Relaxed structures from a DFT study of Ti on Si's site in Si (Fd-3m)

They can include metastable forms and reference structures, such as a clean host or a free molecule. Learned potentials proposed many of the starting structures, and made any amorphous part.

A periodic cell (Si255Ti, charge -1, net moment 1 μB), relaxed in r2SCAN:
256
Lattice="-10.8885 10.8885 10.8885 10.8885 -10.8885 10.8885 10.8885 10.8885 -10.8885" pbc="T T T"
Si 9.528 9.529 -9.528
Si 10.896 8.175 -8.166
Si 8.166 10.888 -8.166
Si 9.54 6.818 -6.805
Si 10.891 5.448 -5.442
Si 8.167 8.167 -5.444
Si 4.075 4.094 -4.072
Si 9.53 4.085 -4.081
Si 6.804 6.803 -4.084
Si 12.249 6.807 -4.08
Si 9.524 9.527 -4.082
Si 6.792 12.249 -4.096
Si 4.083 14.975 -4.085
Si 10.891 2.724 -2.718
Si 16.33 2.723 -2.72
Si 8.167 5.445 -2.72
Si 13.611 5.435 -2.731
Si 2.723 5.453 -2.713
Si 5.441 8.166 -2.723
Si 10.89 8.171 -2.717
Si 8.144 10.889 -2.74
Si 5.441 13.612 -2.725
Si 2.721 16.324 -2.713
Si 14.969 1.362 -1.358
Si 20.412 1.361 -1.362
Si 6.804 4.082 -1.362
Si 12.249 4.086 -1.359
Si 4.081 6.811 -1.355
Si 9.527 6.808 -1.358
Si 14.964 6.794 -1.372
Si 1.361 9.527 -1.362
Si 6.801 9.526 -1.364
Si 4.082 12.249 -1.362
Si 9.497 12.244 -1.383
Si 1.362 14.966 -1.355
Si 6.802 14.973 -1.362
Si 9.54 1.361 -1.348
Si 10.896 -0.001 0.009
Si 16.324 0 0.009
Si 2.722 2.72 -0.003
Si 8.167 2.722 0.001
Si 13.61 2.726 0.003
Si 0.002 5.441 -0.001
Si 5.441 5.443 0
Si 10.89 5.449 0.005
Si 2.721 8.17 0.004
Si 8.163 8.168 0.002
Si 13.613 8.155 -0.011
Si 0 10.888 -0.001
Si 5.443 10.889 -0.001
Si 10.852 10.899 -0.024
Si 2.722 13.607 0.004
Si 8.161 13.613 -0.002
Si 0.002 16.334 0
Si 4.079 -1.357 1.359
Si 9.528 -1.362 1.363
Si 14.968 -1.363 1.366
Si 1.364 1.357 1.359
Si 6.804 1.36 1.36
Si 12.252 1.363 1.366
Si 17.692 1.362 1.363
Si -1.348 4.07 1.362
Si 4.081 4.08 1.36
Si 9.524 4.084 1.361
Si 14.972 4.088 1.362
Si 1.361 6.804 1.361
Si 6.801 6.802 1.36
Si 12.247 6.814 1.367
Si -1.36 9.527 1.361
Si 4.083 9.529 1.363
Si 9.522 9.527 1.361
Si 1.36 12.248 1.363
Si 6.803 12.25 1.361
Si -1.358 14.975 1.36
Si 4.082 14.973 1.361
Si 1.362 17.697 1.36
Si 5.435 -2.713 2.723
Si 2.722 0 2.722
Si 8.166 0 2.722
Si 13.61 0 2.722
Si 0.008 2.713 2.723
Si 5.435 2.713 2.722
Si 10.888 2.725 2.723
Si 16.333 2.725 2.722
Si -2.701 5.426 2.722
Si 2.722 5.442 2.722
Si 8.144 5.426 2.723
Si 13.61 5.451 2.722
Si 10.852 8.142 2.733
Si 0 8.165 2.722
Si 5.443 8.165 2.723
Si -2.72 10.888 2.722
Si 2.722 10.888 2.722
Si 8.163 10.888 2.722
Si 0 13.612 2.723
Si 5.443 13.612 2.722
Si 2.722 16.335 2.722
Si -2.701 16.351 2.723
Si 4.081 -4.08 4.085
Si 9.524 -4.084 4.084
Si 1.364 -1.357 4.086
Si 6.804 -1.36 4.085
Si 12.252 -1.363 4.079
Si 17.692 -1.362 4.082
Si -1.361 1.36 4.085
Si 4.079 1.357 4.086
Si 9.528 1.362 4.082
Si 14.968 1.363 4.079
Si -4.081 4.084 4.084
Si 1.362 4.08 4.085
Si 6.792 4.07 4.083
Si 12.248 4.088 4.083
Si -1.358 6.802 4.085
Si 4.082 6.804 4.083
Si 9.497 6.783 4.078
Si -4.079 9.527 4.084
Si 1.36 9.529 4.082
Si 6.803 9.527 4.084
Si 4.083 12.248 4.082
Si 9.522 12.25 4.084
Si -1.36 12.25 4.084
Si -4.053 14.994 4.078
Si 1.361 14.973 4.083
Si 12.16 9.454 4.157
Si 5.441 -5.443 5.445
Si 2.722 -2.72 5.448
Si 8.167 -2.722 5.444
Si 13.61 -2.726 5.442
Si -0.001 0 5.448
Si 5.444 0 5.448
Si 10.896 0 5.436
Si 16.324 -0.001 5.436
Si -2.723 2.722 5.444
Si 2.721 2.72 5.448
Si 8.165 2.722 5.444
Si 13.61 2.726 5.442
Si 0.002 5.443 5.445
Si 5.441 5.441 5.446
Si 10.886 5.449 5.443
Si -2.719 8.168 5.443
Si 2.722 8.17 5.441
Si 8.161 8.164 5.447
Si 0 10.889 5.446
Si 5.443 10.888 5.446
Si -2.718 13.613 5.447
Si 2.721 13.607 5.441
Si 8.163 13.609 5.443
Si -5.442 16.328 5.443
Si 13.607 8.155 5.456
Si -5.409 10.899 5.469
Si 10.852 10.878 5.469
Si 6.804 -4.082 6.807
Si 12.249 -4.086 6.804
Si 4.083 -1.36 6.811
Si 9.54 -1.361 6.793
Si 14.969 -1.363 6.803
Si 1.36 1.36 6.811
Si 6.808 1.361 6.807
Si 12.251 1.362 6.803
Si -1.361 4.082 6.807
Si 4.083 4.081 6.809
Si 9.528 4.085 6.804
Si -4.084 6.808 6.803
Si 1.362 6.811 6.8
Si 6.802 6.804 6.807
Si 12.256 6.794 6.816
Si -1.358 9.526 6.809
Si 4.082 9.527 6.807
Si 9.497 9.533 6.828
Si -4.053 12.244 6.828
Si 1.361 12.249 6.807
Si 6.801 12.251 6.809
Si 4.081 14.966 6.8
Si 8.187 -0.001 8.148
Si 8.167 -5.446 8.165
Si 5.446 -2.721 8.171
Si 10.891 -2.724 8.163
Si 2.722 0 8.173
Si 13.61 0 8.165
Si -0.003 2.72 8.171
Si 5.442 2.717 8.172
Si 10.89 2.723 8.165
Si -2.724 5.445 8.165
Si 8.164 5.443 8.168
Si 2.721 5.453 8.158
Si -5.447 8.171 8.162
Si 0.002 8.166 8.168
Si 5.441 8.165 8.17
Si 10.886 8.168 8.162
Si -2.701 10.889 8.185
Si 2.722 10.888 8.169
Si 8.144 10.888 8.185
Si -5.442 13.609 8.162
Si 6.804 -6.804 9.529
Si 12.249 -6.807 9.525
Si 9.53 -4.085 9.526
Si 1.358 -1.355 9.536
Si 6.835 -1.355 9.505
Si 4.085 1.355 9.536
Si 9.53 1.363 9.525
Si 1.368 4.094 9.517
Si 6.805 4.081 9.53
Si -6.806 6.807 9.525
Si -1.361 6.803 9.529
Si 4.083 6.802 9.53
Si 9.528 6.807 9.526
Si -4.081 9.527 9.527
Si 1.362 9.526 9.531
Si 6.792 9.527 9.541
Si -6.805 12.249 9.523
Si 8.167 -8.167 10.889
Si 5.446 -5.44 10.89
Si 8.171 -2.724 10.887
Si 5.479 -0.011 10.865
Si 2.718 2.733 10.877
Si 8.169 2.721 10.89
Si -5.448 5.448 10.887
Si -0.003 5.44 10.89
Si 5.442 5.439 10.894
Si -8.167 8.169 10.885
Si -2.723 8.167 10.889
Si 2.721 8.163 10.891
Si 8.165 8.166 10.889
Si -5.444 10.889 10.886
Si 4.172 -1.435 12.176
Si 1.271 1.435 12.176
Si 6.81 1.361 12.25
Si -4.097 6.818 12.25
Si 6.808 6.804 12.25
Si 6.835 -4.106 12.256
Si -1.392 4.106 12.256
Si 4.085 4.074 12.256
Si 1.36 6.8 12.251
Si 5.479 -2.746 13.6
Ti 2.722 0 13.611
Si -0.036 2.746 13.6
Si 5.479 2.746 13.621
Si 2.722 5.438 13.611
Si -2.744 5.463 13.61
Si -0.001 8.163 13.611
Si 5.444 8.163 13.611
Si 4.085 -4.075 14.966
Si 4.172 1.435 15.046
Si -4.087 4.086 14.973
Si 1.358 4.074 14.966
Si 4.083 6.8 14.971
Si 5.442 -5.439 16.328
Si 2.725 2.734 16.344
Si 0.001 5.439 16.328
Si 4.085 -1.355 17.685
Si 1.358 1.355 17.685
Si -1.362 4.081 17.692
Si 2.722 0 19.049
Si 0.001 2.717 19.05
Si 1.36 -1.36 20.411
Si -0.001 0 21.774
